Relaxed structures: Im-3m Li(110) on P63/mcm Ti5Si3(10-10)

9 cells of Li(110) on 2 of Ti5Si3(10-10), with [1-1-1] along [1-213]; the film is strained by +1.0% and −2.1% in the plane and +0.0% along its normal. The learned potential PET-MAD placed the film on the substrate, for up to three pairs of terminations. DFT then relaxed up to 6 Å on each side of the interface, with the rest of the substrate held and the rest of the film rigid, and the same atoms of each slab alone.

The interface (Li45Si24Ti40), relaxed in r2SCAN+rVV10:
109
Lattice="5.1035 7.44 0 -5.1035 7.44 0 0 0 38.4" pbc="T T F"
Si 1.276 2.251 7.619
Si -1.277 5.204 7.618
Si 1.276 9.691 7.619
Si -1.277 12.644 7.618
Ti 0.001 0.006 7.987
Ti -2.553 7.449 7.99
Ti 0 7.446 7.987
Ti 2.55 7.449 7.99
Ti -1.27 2.777 8.477
Ti 1.278 4.681 8.461
Ti -1.27 10.217 8.477
Ti 1.278 12.121 8.461
Si -3.829 6.625 10.12
Si 1.274 6.625 10.12
Si -1.274 8.258 10.122
Si 3.83 8.258 10.122
Ti 1.277 1.898 10.156
Ti -1.278 5.544 10.157
Ti 1.277 9.338 10.156
Ti -1.278 12.984 10.157
Ti -1.277 2.793 11.736
Ti 1.274 4.647 11.734
Ti -1.277 10.233 11.736
Ti 1.274 12.087 11.734
Ti 0.001 0 12.264
Ti -2.552 7.441 12.263
Ti 0.001 7.44 12.264
Ti 2.552 7.441 12.263
Si 1.276 2.261 12.645
Si -1.276 5.179 12.645
Si 1.276 9.701 12.645
Si -1.276 12.619 12.645
Si -3.828 5.981 14.034
Si 1.276 5.981 14.034
Si -1.276 8.899 14.034
Si 3.828 8.899 14.034
Ti -2.552 3.72 14.425
Ti -0.001 3.721 14.418
Ti 2.551 3.72 14.419
Ti 0 11.16 14.417
Ti -1.28 6.517 14.951
Ti 3.832 6.512 14.959
Ti -3.833 8.368 14.96
Ti 1.28 8.364 14.952
Ti -1.271 1.852 16.538
Ti -3.834 5.592 16.541
Si 1.282 2.936 16.57
Si -1.255 4.53 16.565
Ti 1.289 5.611 16.562
Ti -1.291 9.268 16.565
Si 1.25 10.352 16.565
Si -1.281 11.942 16.57
Ti 3.866 6.506 18.094
Ti -3.869 8.379 18.104
Ti -1.295 6.525 18.155
Ti 1.291 8.355 18.151
Ti -0.007 3.714 18.719
Ti 2.552 3.72 18.74
Ti 0.004 11.169 18.723
Ti 2.549 11.161 18.668
Si -3.773 5.998 19.058
Si 1.255 5.979 19.09
Si -1.253 8.901 19.098
Si 3.767 8.887 19.052
Li 2.946 7.024 20.813
Li -2.939 7.851 20.833
Li -0.011 7.418 20.882
Li 1.845 9.73 21.039
Li -1.878 5.109 21.059
Li -0.141 2.082 21.179
Li 0.141 12.809 21.203
Li 1.344 4.684 21.321
Li -1.354 10.21 21.335
Li 1.615 2.427 23.605
Li -1.315 3.248 23.603
Li 3.261 4.958 23.61
Li -2.582 6.504 23.646
Li 4.928 7.439 23.587
Li 2.111 8.082 23.618
Li 0.915 11.316 23.61
Li 0.272 5.769 23.692
Li -0.719 8.76 23.683
Li -0.774 1.534 26.056
Li 0.927 4.014 26.056
Li -1.909 4.841 26.056
Li 2.628 6.495 26.056
Li -0.208 7.321 26.056
Li -3.043 8.148 26.056
Li 1.494 9.801 26.056
Li -1.342 10.628 26.056
Li 0.36 13.108 26.056
Li 1.494 2.363 28.469
Li -1.342 3.19 28.469
Li 3.195 4.843 28.469
Li 0.359 5.67 28.469
Li -2.476 6.497 28.469
Li 4.896 7.323 28.469
Li 2.061 8.15 28.469
Li -0.775 8.977 28.469
Li 0.926 11.457 28.469
Li -0.778 1.537 30.828
Li 0.923 4.017 30.828
Li -1.912 4.844 30.828
Li 2.625 6.497 30.828
Li -0.211 7.324 30.828
Li -3.046 8.15 30.828
Li 1.49 9.804 30.828
Li -1.345 10.63 30.828
Li 0.356 13.11 30.828

The strained slab of Im-3m Li(110) alone (Li45), relaxed in r2SCAN+rVV10:
45
Lattice="5.1035 7.44 0 -5.1035 7.44 0 0 0 23.04" pbc="T T F"
Li -0.792 1.533 6.751
Li 0.909 4.013 6.751
Li -1.926 4.84 6.751
Li 2.61 6.493 6.751
Li -0.225 7.32 6.751
Li -3.061 8.146 6.751
Li 1.476 9.8 6.751
Li -1.359 10.626 6.751
Li 0.342 13.106 6.751
Li 1.48 2.359 9.108
Li -1.355 3.186 9.108
Li 3.181 4.839 9.108
Li 0.346 5.666 9.108
Li -2.489 6.492 9.108
Li 4.882 7.319 9.108
Li 2.047 8.146 9.108
Li -0.788 8.972 9.108
Li 0.913 11.452 9.108
Li -0.788 1.53 11.517
Li 0.913 4.01 11.517
Li -1.922 4.836 11.517
Li 2.614 6.49 11.517
Li -0.221 7.316 11.517
Li -3.056 8.143 11.517
Li 1.48 9.796 11.517
Li -1.355 10.623 11.517
Li 0.346 13.103 11.517
Li 1.48 2.358 13.93
Li -1.355 3.185 13.93
Li 3.181 4.838 13.93
Li 0.346 5.665 13.93
Li -2.489 6.492 13.93
Li 4.882 7.318 13.93
Li 2.047 8.145 13.93
Li -0.788 8.972 13.93
Li 0.913 11.452 13.93
Li -0.791 1.532 16.289
Li 0.91 4.012 16.289
Li -1.925 4.839 16.289
Li 2.611 6.492 16.289
Li -0.224 7.319 16.289
Li -3.06 8.146 16.289
Li 1.477 9.799 16.289
Li -1.358 10.626 16.289
Li 0.343 13.105 16.289

The interface (Li45Si24Ti40), relaxed in r2SCAN+rVV10:
109
Lattice="5.1035 7.44 0 -5.1035 7.44 0 0 0 35.84" pbc="T T F"
Ti -1.278 6.434 6.598
Ti 3.826 6.434 6.598
Ti -3.827 8.451 6.598
Ti 1.276 8.451 6.598
Ti 0.002 3.72 7.026
Ti 2.549 3.721 7.023
Ti 0.002 11.16 7.026
Ti 2.549 11.162 7.023
Si -3.828 5.988 7.247
Si 1.275 5.988 7.247
Si -1.275 8.893 7.242
Si 3.829 8.893 7.242
Si 1.278 2.285 8.789
Si -1.275 5.155 8.787
Si 1.278 9.725 8.789
Si -1.275 12.595 8.787
Ti 0 0.001 9.086
Ti -2.551 7.44 9.084
Ti 0 7.441 9.086
Ti 2.552 7.44 9.084
Ti -1.276 2.781 9.669
Ti 1.276 4.658 9.669
Ti -1.275 10.221 9.669
Ti 1.276 12.098 9.669
Ti 1.276 1.86 11.256
Ti -1.276 5.58 11.256
Ti 3.828 5.58 11.256
Si -3.828 6.638 11.256
Si 1.276 6.638 11.256
Si -1.276 8.242 11.256
Si 3.828 8.242 11.256
Ti 1.276 9.3 11.256
Ti -1.274 10.24 12.848
Ti -1.272 2.794 12.854
Ti 1.276 4.646 12.854
Ti 1.274 12.085 12.852
Ti 0 0 13.391
Ti -2.551 7.44 13.387
Ti 0.001 7.438 13.392
Ti 2.552 7.44 13.39
Si 1.282 2.263 13.79
Si -1.278 5.176 13.786
Si 1.278 9.704 13.786
Si -1.279 12.619 13.793
Si -3.826 5.983 15.143
Si -1.278 8.904 15.134
Si 3.827 8.892 15.147
Si 1.286 5.983 15.151
Ti -2.551 3.72 15.577
Ti 0.001 3.721 15.565
Ti -2.55 11.159 15.586
Ti 0.002 11.161 15.561
Ti -1.267 6.532 16.102
Ti 3.833 6.511 16.141
Ti -3.826 8.362 16.122
Ti 1.27 8.368 16.11
Ti -3.818 5.61 17.596
Ti 1.301 5.571 17.607
Ti -1.303 9.275 17.582
Ti 3.812 9.287 17.593
Si 1.24 2.928 17.723
Si -1.26 4.531 17.695
Si 1.271 10.377 17.722
Si -1.231 11.915 17.736
Li 1.205 8.172 19.099
Li -1.291 6.668 19.186
Li -3.938 8.296 19.232
Li 3.865 6.487 19.274
Li -2.603 4.041 19.74
Li -0.01 3.887 19.782
Li -2.541 11.029 19.796
Li 0.044 10.903 19.851
Li 3.477 9.055 20.518
Li 1.827 5.724 21.52
Li -3.878 6.208 21.472
Li -2.036 8.739 21.675
Li 0.766 8.461 22.018
Li -0.964 5.756 22.059
Li 0.511 2.7 22.225
Li -0.803 11.543 22.329
Li 3.957 7.435 22.389
Li 2.405 10.827 22.394
Li -0.388 4.173 24.518
Li -3.224 4.999 24.518
Li 1.313 6.653 24.518
Li -1.522 7.479 24.518
Li -4.358 8.306 24.518
Li 3.014 9.133 24.518
Li 0.179 9.959 24.518
Li -2.657 10.786 24.518
Li -0.956 13.266 24.518
Li 0.179 2.522 26.931
Li 1.88 5.002 26.931
Li -0.956 5.828 26.931
Li -3.791 6.655 26.931
Li 3.581 7.481 26.931
Li 0.746 8.308 26.931
Li -2.09 9.135 26.931
Li 2.447 10.788 26.931
Li -0.389 11.615 26.931
Li -0.392 4.175 29.29
Li -3.227 5.002 29.29
Li 1.31 6.655 29.29
Li -1.526 7.482 29.29
Li -4.361 8.309 29.29
Li 3.011 9.135 29.29
Li 0.175 9.962 29.29
Li -2.66 10.789 29.29
Li -0.959 13.269 29.29

The interface (Li45Si24Ti40), relaxed in r2SCAN+rVV10:
109
Lattice="5.1035 7.44 0 -5.1035 7.44 0 0 0 35.84" pbc="T T F"
Si 1.265 2.915 6.54
Si -1.266 4.53 6.541
Si 1.265 10.356 6.54
Si -1.266 11.97 6.541
Ti -1.284 1.917 6.643
Ti 1.281 5.529 6.643
Ti -1.284 9.357 6.643
Ti 1.281 12.969 6.643
Ti -1.275 6.496 8.123
Ti 3.829 6.496 8.123
Ti -3.829 8.384 8.123
Ti 1.275 8.384 8.123
Ti -2.551 3.721 8.684
Ti 0 3.72 8.691
Ti 2.552 3.721 8.684
Ti 0 11.16 8.691
Si -3.827 5.991 9.072
Si 1.276 5.991 9.072
Si -1.277 8.889 9.073
Si 3.826 8.889 9.073
Si 1.278 2.254 10.449
Si -1.275 5.185 10.45
Si 1.278 9.694 10.449
Si -1.275 12.625 10.45
Ti 0 0 10.841
Ti -2.551 7.44 10.84
Ti 0 7.44 10.841
Ti 2.552 7.44 10.84
Ti -1.276 2.79 11.357
Ti 1.276 4.65 11.357
Ti -1.276 10.23 11.357
Ti 1.276 12.09 11.357
Ti 1.279 1.869 12.975
Ti -1.276 5.579 12.968
Si -3.833 6.638 12.976
Si 1.277 6.636 12.976
Si -1.271 8.25 12.974
Si 3.831 8.245 12.975
Ti 1.277 9.308 12.977
Ti -1.276 13.012 12.975
Ti -1.275 2.8 14.554
Ti 1.276 4.66 14.581
Ti -1.274 10.231 14.569
Ti 1.275 12.095 14.568
Ti -0.001 0.011 15.137
Ti -2.548 7.447 15.122
Ti 0.004 7.443 15.129
Ti 2.554 7.448 15.127
Si 1.284 2.291 15.483
Si -1.281 5.163 15.463
Si 1.277 9.727 15.488
Si -1.28 12.592 15.476
Si -3.812 5.992 16.905
Si 1.298 6.003 16.934
Si -1.277 8.902 16.914
Si 3.808 8.919 16.905
Ti -2.544 3.746 17.267
Ti 0.006 3.738 17.27
Ti 2.545 3.717 17.311
Ti -0.004 11.171 17.301
Ti 3.856 6.478 17.649
Ti -1.246 6.476 17.661
Ti -3.856 8.407 17.689
Ti 1.267 8.44 17.716
Li -3.593 5.954 19.431
Li 3.585 9.338 19.375
Li 1.341 6.043 19.494
Li -1.229 8.816 19.488
Li 1.21 2.594 20.031
Li -1.052 4.588 19.966
Li 1.099 10.75 20.008
Li -1.534 11.806 20.019
Li 4.343 7.086 20.353
Li -3.236 7.732 21.825
Li 1.407 8.763 21.756
Li -0.593 6.719 21.912
Li 0.855 3.849 22.349
Li -2.267 4.142 22.338
Li 2.526 6.114 22.299
Li -1.369 10.126 22.298
Li 0.247 12.681 22.33
Li -0.802 1.432 22.36
Li -1.483 2.776 24.609
Li 0.218 5.256 24.609
Li -2.617 6.083 24.609
Li 1.92 7.736 24.609
Li -0.916 8.563 24.609
Li -3.751 9.389 24.609
Li 0.786 11.043 24.609
Li -2.05 11.869 24.609
Li -0.348 14.349 24.609
Li 0.785 3.605 27.023
Li -2.05 4.431 27.023
Li 2.487 6.085 27.023
Li -0.349 6.911 27.023
Li -3.184 7.738 27.023
Li 4.188 8.565 27.023
Li 1.353 9.391 27.023
Li -1.483 10.218 27.023
Li 0.218 12.698 27.023
Li -1.486 2.779 29.381
Li 0.215 5.258 29.381
Li -2.62 6.085 29.381
Li 1.917 7.739 29.381
Li -0.919 8.565 29.381
Li -3.754 9.392 29.381
Li 0.782 11.045 29.381
Li -2.053 11.872 29.381
Li -0.352 14.352 29.381
